Relaxed structures: P4/nmm CaHCl(001) on C2/c Bi2Ti4O11(100)

4 cells of CaHCl(001) on 1 of Bi2Ti4O11(100), with [100] along [010]; the film is strained by −0.2% and −1.9% in the plane and +1.8% along its normal. The learned potential PET-MAD placed the film on the substrate, for up to three pairs of terminations. DFT then relaxed up to 6 Å on each side of the interface, with the rest of the substrate held and the rest of the film rigid, and the same atoms of each slab alone.

The interface (12 Bi, 24 Ca, 24 Cl, 24 H, 66 O and 24 Ti atoms), relaxed in r2SCAN+rVV10:
174
Lattice="3.8013 0 0 0 14.9409 0 0 0 57.6" pbc="T T F"
O 0.897 12.089 6.513
Bi 2.529 13.514 6.627
O 0.992 0.028 7.305
O 2.89 9.566 7.734
Bi 0.699 11.033 8.325
O 2.816 12.539 8.492
O 0.941 7.75 8.914
Ti 2.821 8.238 8.995
Ti 0.943 0.494 9.067
O 2.855 0.276 9.224
O 2.841 6.326 9.82
O 0.959 2.046 10.082
O 0.952 13.799 10.059
Ti 0.947 6.221 10.338
O 2.845 9.29 10.417
Ti 2.845 13.602 10.391
O 0.912 4.558 11.095
O 2.929 11.907 11.12
Ti 0.952 2.815 11.694
O 0.939 7.163 11.833
Ti 2.844 10.309 11.952
O 2.853 14.481 11.953
O 2.848 2.563 12.129
O 0.956 10.121 12.294
O 0.937 1.188 13.133
O 2.864 8.659 13.133
Ti 2.821 0.916 13.242
Ti 0.98 8.387 13.242
Bi 3.107 5.431 13.696
Bi 0.695 12.902 13.696
O 0.98 3.974 13.786
O 2.821 11.444 13.786
O 0.902 6.822 14.466
O 2.899 14.292 14.466
O 2.803 1.829 15.036
O 0.998 9.3 15.036
O 2.881 4.677 15.717
O 0.921 12.148 15.717
Bi 1.206 3.22 15.807
Bi 2.595 10.691 15.807
Ti 2.881 0.265 16.261
Ti 0.92 7.735 16.261
O 2.838 7.463 16.37
O 0.963 14.934 16.37
O 0.942 5.995 17.241
O 2.859 13.466 17.241
O 2.848 1.547 17.62
Ti 2.851 5.801 17.605
O 0.953 9.018 17.62
Ti 0.95 13.271 17.605
O 2.763 4.129 18.396
O 1.038 11.599 18.396
Ti 2.851 2.457 19.187
O 2.848 6.71 19.172
Ti 0.95 9.927 19.187
O 0.953 14.181 19.172
O 0.942 2.263 19.551
O 2.859 9.733 19.551
O 2.838 0.794 20.422
O 0.963 8.265 20.422
Ti 0.92 0.523 20.531
Ti 2.881 7.993 20.531
Bi 1.206 5.038 20.985
Bi 2.595 12.508 20.985
O 2.881 3.58 21.075
O 0.921 11.051 21.075
O 2.803 6.428 21.756
O 0.998 13.899 21.756
O 0.902 1.436 22.326
O 2.899 8.906 22.326
O 0.98 4.284 23.006
O 2.821 11.754 23.006
Bi 3.107 2.826 23.096
Bi 0.695 10.297 23.096
O 0.942 7.095 23.636
Ti 2.821 7.341 23.551
Ti 0.98 14.812 23.551
O 2.846 14.525 23.72
O 2.846 5.631 24.515
O 0.94 13.085 24.59
O 0.913 1.179 24.885
Ti 0.951 5.446 24.861
O 2.87 8.54 24.976
Ti 2.835 12.838 24.998
O 0.853 3.781 25.556
O 2.899 11.126 25.657
Ti 0.893 2.178 26.402
O 0.982 6.358 26.451
Ti 2.866 9.474 26.472
O 2.805 13.64 26.632
O 2.794 1.897 26.739
O 0.979 9.377 26.983
Ti 2.796 0.192 27.643
O 0.883 0.569 27.673
Ti 0.955 7.481 27.845
O 2.88 7.983 27.887
O 0.922 3.261 28.234
Bi 2.544 4.657 28.815
O 1.038 6.259 29.187
O 2.742 0.429 29.463
Bi 1.007 1.784 29.878
O 2.502 3.393 30.515
Cl 0.43 5.549 32.332
Cl 0.426 9.224 32.328
Cl 0.438 12.937 32.404
Cl 0.425 1.586 32.683
Ca 2.35 3.662 33.325
Ca 2.326 7.351 33.496
Ca 2.329 11.043 33.549
Ca 2.332 14.686 33.708
H 0.434 3.618 34.752
H 2.33 5.454 34.782
H 0.426 7.335 34.825
H 2.326 9.18 34.844
H 2.334 1.728 34.853
H 0.426 11.035 34.865
H 2.329 12.849 34.917
H 0.429 14.716 34.941
Ca 0.429 1.744 36.132
Ca 0.427 5.435 36.107
Ca 0.425 9.16 36.175
Ca 0.426 12.881 36.252
Cl 2.324 3.565 37.245
Cl 2.324 7.3 37.245
Cl 2.324 11.035 37.245
Cl 2.324 14.771 37.245
Cl 0.424 1.697 39.336
Cl 0.424 5.433 39.336
Cl 0.424 9.168 39.336
Cl 0.424 12.903 39.336
Ca 2.324 3.565 40.42
Ca 2.324 7.3 40.42
Ca 2.324 11.035 40.42
Ca 2.324 14.771 40.42
H 2.324 1.697 41.754
H 0.424 3.565 41.753
H 2.324 5.432 41.754
H 0.424 7.3 41.753
H 2.324 9.168 41.754
H 0.424 11.035 41.753
H 2.324 12.903 41.754
H 0.424 14.771 41.753
Ca 0.423 1.697 43.088
Ca 0.423 5.433 43.088
Ca 0.423 9.168 43.088
Ca 0.423 12.903 43.088
Cl 2.324 3.565 44.171
Cl 2.324 7.3 44.171
Cl 2.324 11.035 44.171
Cl 2.324 14.771 44.171
Cl 0.424 1.697 46.263
Cl 0.424 5.433 46.263
Cl 0.424 9.168 46.263
Cl 0.424 12.903 46.263
Ca 2.322 3.568 47.341
Ca 2.322 7.303 47.341
Ca 2.322 11.038 47.341
Ca 2.322 14.773 47.341
H 2.323 1.7 48.666
H 0.423 3.566 48.666
H 2.323 5.436 48.666
H 0.423 7.302 48.666
H 2.323 9.171 48.666
H 0.423 11.037 48.666
H 2.323 12.906 48.666
H 0.423 14.772 48.666
Ca 0.426 1.7 49.986
Ca 0.426 5.436 49.986
Ca 0.426 9.171 49.986
Ca 0.426 12.906 49.986
Cl 2.326 3.57 51.151
Cl 2.326 7.306 51.151
Cl 2.326 11.041 51.151
Cl 2.326 14.776 51.151

The strained slab of P4/nmm CaHCl(001) alone (24 Ca, 24 Cl and 24 H atoms), relaxed in r2SCAN+rVV10:
72
Lattice="3.8013 0 0 0 14.9409 0 0 0 32" pbc="T T F"
Cl 0.39 1.683 6.601
Cl 0.39 5.417 6.602
Cl 0.389 9.152 6.601
Cl 0.393 12.888 6.606
Ca 2.292 3.55 7.77
Ca 2.291 7.284 7.768
Ca 2.292 11.018 7.769
Ca 2.292 14.755 7.769
H 2.292 1.681 9.089
H 0.39 3.548 9.087
H 2.291 5.414 9.09
H 0.39 7.284 9.087
H 2.29 9.15 9.087
H 0.389 11.014 9.09
H 2.291 12.885 9.086
H 0.39 14.754 9.086
Ca 0.392 1.681 10.415
Ca 0.392 5.416 10.415
Ca 0.394 9.152 10.414
Ca 0.39 12.886 10.415
Cl 2.291 3.545 11.493
Cl 2.291 7.28 11.493
Cl 2.291 11.015 11.493
Cl 2.291 14.751 11.493
Cl 0.391 1.677 13.585
Cl 0.391 5.412 13.585
Cl 0.391 9.148 13.585
Cl 0.391 12.883 13.585
Ca 2.291 3.545 14.668
Ca 2.291 7.28 14.668
Ca 2.291 11.015 14.668
Ca 2.291 14.75 14.668
H 2.291 1.677 16.003
H 0.391 3.545 16.002
H 2.291 5.412 16.003
H 0.391 7.28 16.002
H 2.291 9.147 16.003
H 0.391 11.015 16.002
H 2.291 12.883 16.003
H 0.391 14.75 16.002
Ca 0.391 1.677 17.336
Ca 0.391 5.412 17.336
Ca 0.391 9.148 17.336
Ca 0.391 12.883 17.336
Cl 2.291 3.545 18.42
Cl 2.291 7.28 18.42
Cl 2.291 11.015 18.42
Cl 2.291 14.751 18.42
Cl 0.391 1.677 20.512
Cl 0.391 5.412 20.512
Cl 0.391 9.148 20.512
Cl 0.391 12.883 20.512
Ca 2.289 3.547 21.59
Ca 2.289 7.283 21.59
Ca 2.289 11.018 21.59
Ca 2.289 14.753 21.59
H 2.29 1.68 22.915
H 0.39 3.546 22.914
H 2.29 5.415 22.915
H 0.39 7.282 22.914
H 2.29 9.151 22.915
H 0.39 11.017 22.914
H 2.29 12.886 22.915
H 0.39 14.752 22.914
Ca 0.393 1.68 24.235
Ca 0.393 5.415 24.235
Ca 0.393 9.151 24.235
Ca 0.393 12.886 24.235
Cl 2.293 3.55 25.399
Cl 2.293 7.285 25.399
Cl 2.293 11.021 25.399
Cl 2.293 14.756 25.399
